Relaxed structures: F-43m SiC(110) on I-42d CuGaS2(110)

6 cells of SiC(110) on 2 of CuGaS2(110), with [1-1-1] along [1-10]; the film is strained by −0.4% and −1.8% in the plane and +0.5% along its normal. The learned potential PET-MAD placed the film on the substrate, for up to three pairs of terminations. DFT then relaxed up to 6 Å on each side of the interface, with the rest of the substrate held and the rest of the film rigid, and the same atoms of each slab alone.

The strained slab of F-43m SiC(110) alone (72 C and 72 Si atoms), relaxed in r2SCAN+rVV10:
144
Lattice="4.3727 6.0972 0 -8.5019 6.0972 0 0 0 30.24" pbc="T T F"
C -0.767 1.04 6.607
C -5.018 4.088 6.607
C -2.144 5.104 6.607
C 0.731 6.12 6.607
C -6.395 8.153 6.607
C -3.52 9.169 6.607
Si -3.297 3.788 6.847
Si -0.423 4.804 6.847
Si 2.452 5.82 6.847
Si -7.548 6.837 6.847
Si -4.674 7.853 6.847
Si -1.799 8.869 6.847
Si -1.106 2.067 8.109
Si 1.769 3.083 8.109
Si -5.357 5.115 8.109
Si -2.482 6.131 8.109
Si 0.392 7.147 8.109
Si -3.859 10.196 8.109
C -2.889 2.56 8.153
C -0.014 3.576 8.153
C 2.86 4.592 8.153
C -7.14 5.608 8.153
C -4.265 6.625 8.153
C -1.39 7.641 8.153
C -0.772 1.066 9.704
Si -3.234 3.601 9.722
C -5.023 4.114 9.704
Si -0.359 4.617 9.722
C -2.149 5.131 9.704
Si 2.516 5.633 9.722
C 0.726 6.146 9.704
Si -7.484 6.649 9.722
Si -4.61 7.665 9.722
C -6.399 8.179 9.704
Si -1.735 8.681 9.722
C -3.525 9.195 9.704
Si -1.105 2.067 11.25
C -2.894 2.58 11.255
Si 1.77 3.083 11.25
C -0.019 3.596 11.256
C 2.855 4.612 11.256
Si -5.356 5.116 11.25
C -7.145 5.628 11.256
Si -2.481 6.132 11.251
C -4.27 6.644 11.255
Si 0.394 7.148 11.25
C -1.396 7.66 11.256
Si -3.858 10.197 11.25
C -0.77 1.058 12.8
Si -3.231 3.595 12.8
C -5.021 4.107 12.8
Si -0.356 4.611 12.8
C -2.146 5.123 12.8
Si 2.518 5.627 12.8
C 0.728 6.139 12.8
Si -7.482 6.643 12.8
Si -4.607 7.66 12.8
C -6.397 8.172 12.8
Si -1.733 8.676 12.8
C -3.522 9.188 12.8
Si -1.106 2.071 14.346
C -2.895 2.583 14.346
Si 1.769 3.087 14.346
C -0.021 3.599 14.346
C 2.854 4.615 14.346
Si -5.356 5.119 14.346
C -7.146 5.631 14.346
Si -2.482 6.135 14.346
C -4.272 6.647 14.346
Si 0.393 7.152 14.346
C -1.397 7.664 14.346
Si -3.858 10.2 14.346
C -0.77 1.058 15.893
Si -3.231 3.595 15.893
C -5.021 4.107 15.893
Si -0.356 4.611 15.893
C -2.146 5.123 15.893
Si 2.518 5.627 15.893
C 0.728 6.139 15.893
Si -7.482 6.643 15.893
Si -4.607 7.66 15.893
C -6.397 8.172 15.893
Si -1.733 8.676 15.893
C -3.522 9.188 15.893
Si -1.106 2.071 17.439
C -2.895 2.583 17.439
Si 1.769 3.087 17.439
C -0.021 3.599 17.439
C 2.854 4.615 17.439
Si -5.356 5.119 17.439
C -7.146 5.631 17.439
Si -2.482 6.135 17.439
C -4.272 6.647 17.439
Si 0.393 7.152 17.439
C -1.397 7.664 17.439
Si -3.858 10.2 17.439
C -0.767 1.055 18.979
Si -3.229 3.592 18.985
C -5.018 4.104 18.979
Si -0.354 4.608 18.985
C -2.144 5.12 18.979
Si 2.52 5.624 18.985
C 0.731 6.136 18.979
Si -7.48 6.64 18.985
Si -4.605 7.657 18.985
C -6.395 8.168 18.979
Si -1.731 8.673 18.985
C -3.52 9.185 18.979
Si -1.107 2.073 20.504
C -2.897 2.586 20.533
Si 1.767 3.089 20.504
C -0.023 3.602 20.533
C 2.852 4.618 20.533
Si -5.358 5.121 20.504
C -7.148 5.634 20.533
Si -2.483 6.138 20.504
C -4.274 6.65 20.533
Si 0.391 7.154 20.504
C -1.399 7.667 20.533
Si -3.86 10.202 20.504
C -0.762 1.034 22.077
Si -3.231 3.593 22.118
C -5.013 4.083 22.077
Si -0.356 4.609 22.118
C -2.138 5.099 22.077
Si 2.518 5.625 22.118
C 0.736 6.115 22.077
Si -7.482 6.641 22.118
Si -4.607 7.657 22.118
C -6.389 8.148 22.077
Si -1.732 8.674 22.118
C -3.514 9.164 22.077
Si -1.176 2.28 23.369
Si 1.699 3.296 23.369
Si -5.427 5.329 23.369
Si -2.552 6.345 23.369
Si 0.323 7.361 23.369
Si -3.928 10.41 23.369
C -2.886 2.556 23.615
C -0.012 3.572 23.615
C 2.863 4.589 23.615
C -7.137 5.605 23.615
C -4.263 6.621 23.615
C -1.388 7.637 23.615
